Relaxed crystal structures

CaAlAsS (P3m1), relaxed in r2SCAN:
{"group": "P3m1", "cell": {"a": 4.033, "c": 6.648}, "sites": [["As", "1a", 0, 0, 0], ["Al", "1b", "1/3", "2/3", 0.1414], ["S", "1b", "1/3", "2/3", 0.4761], ["Ca", "1c", "2/3", "1/3", 0.6863]]}

LiCaAlAs2 (P3m1), relaxed in r2SCAN:
{"group": "P3m1", "cell": {"a": 4.166, "c": 7.017}, "sites": [["As", "1a", 0, 0, 0], ["Al", "1b", "1/3", "2/3", 0.137], ["As", "1b", "1/3", "2/3", 0.4787], ["Li", "1a", 0, 0, 0.379], ["Ca", "1c", "2/3", "1/3", 0.7089]]}

Ca2AlAsS2 (R3m), relaxed in r2SCAN:
{"group": "R3m", "cell": {"a": 4.031, "c": 59.289}, "sites": [["As", "3a", 0, 0, 0], ["Al", "3a", 0, 0, 0.6831], ["As", "3a", 0, 0, 0.7238], ["Al", "3a", 0, 0, 0.4046], ["S", "3a", 0, 0, 0.4418], ["Ca", "3a", 0, 0, 0.133], ["S", "3a", 0, 0, 0.8289], ["Ca", "3a", 0, 0, 0.5219], ["S", "3a", 0, 0, 0.2177], ["Ca", "3a", 0, 0, 0.9107], ["S", "3a", 0, 0, 0.6065], ["Ca", "3a", 0, 0, 0.2995]]}

Ca2Al3As3S2 (Pmn21), relaxed in r2SCAN:
{"group": "Pmn2_1", "cell": {"a": 4.008, "b": 20.237, "c": 5.752}, "sites": [["Al", "2a", 0, 0.0499, 0.0039], ["As", "2a", 0, 0.9514, 0.7529], ["Al", "2a", 0, 0.852, 0], ["As", "2a", 0, 0.1482, 0.7488], ["Al", "2a", 0, 0.2432, 0.0093], ["As", "2a", 0, 0.7525, 0.7648], ["S", "2a", 0, 0.3511, 0.8759], ["Ca", "2a", 0, 0.3544, 0.3943], ["S", "2a", 0, 0.5475, 0.8882], ["Ca", "2a", 0, 0.5521, 0.3899]]}

Ca5Al2As2S5 (P3m1), relaxed in r2SCAN:
{"group": "P3m1", "cell": {"a": 4.031, "c": 23.047}, "sites": [["As", "1a", 0, 0, 0], ["Al", "1b", "1/3", "2/3", 0.0425], ["As", "1b", "1/3", "2/3", 0.147], ["Al", "1c", "2/3", "1/3", 0.1836], ["S", "1c", "2/3", "1/3", 0.279], ["Ca", "1a", 0, 0, 0.3425], ["S", "1b", "1/3", "2/3", 0.4173], ["Ca", "1c", "2/3", "1/3", 0.4856], ["S", "1a", 0, 0, 0.56], ["Ca", "1b", "1/3", "2/3", 0.6282], ["S", "1c", "2/3", "1/3", 0.7027], ["Ca", "1a", 0, 0, 0.7709], ["S", "1b", "1/3", "2/3", 0.8454], ["Ca", "1c", "2/3", "1/3", 0.9135]]}

Ca2AlCl7 (C2), relaxed in r2SCAN:
{"group": "C2", "cell": {"a": 12.078, "b": 5.427, "c": 8.692, "beta": 99.69}, "sites": [["Al", "2a", 0, 0, 0], ["Cl", "4c", 0.0643, 0.7712, 0.1963], ["Cl", "4c", 0.8642, 0.2287, 0.0512], ["Cl", "4c", 0.2213, 0.7676, 0.6282], ["Cl", "2b", 0, 0.2771, 0.5], ["Ca", "4c", 0.2037, 0.2671, 0.6531]]}

Ca5Al2S8 (P-4), relaxed in r2SCAN:
{"group": "P-4", "cell": {"a": 6.732, "c": 7.937}, "sites": [["Al", "1a", 0, 0, 0], ["Al", "1d", 0.5, 0.5, 0.5], ["Ca", "1c", 0.5, 0.5, 0], ["Ca", "2g", 0, 0.5, 0.1298], ["Ca", "2g", 0, 0.5, 0.6131], ["S", "4h", 0.2558, 0.1706, 0.1249], ["S", "4h", 0.6595, 0.7325, 0.6502]]}

Ca4AlAsS4 (P3m1), relaxed in r2SCAN:
{"group": "P3m1", "cell": {"a": 4.03, "c": 16.493}, "sites": [["As", "1a", 0, 0, 0], ["Al", "1b", "1/3", "2/3", 0.0594], ["S", "1b", "1/3", "2/3", 0.1921], ["Ca", "1c", "2/3", "1/3", 0.2812], ["S", "1a", 0, 0, 0.385], ["Ca", "1b", "1/3", "2/3", 0.481], ["S", "1c", "2/3", "1/3", 0.5844], ["Ca", "1a", 0, 0, 0.6804], ["S", "1b", "1/3", "2/3", 0.7838], ["Ca", "1c", "2/3", "1/3", 0.8795]]}
